Relaxed crystal structures

SrAl2O4 (Cmcm), relaxed in r2SCAN:
{"group": "Cmcm", "cell": {"a": 2.992, "b": 9.766, "c": 9.85}, "sites": [["Sr", "4c", 0, 0.1051, 0.25], ["Al", "8f", 0, 0.3566, 0.0711], ["O", "4a", 0, 0, 0], ["O", "4c", 0, 0.413, 0.25], ["O", "8f", 0, 0.264, 0.5976]]}
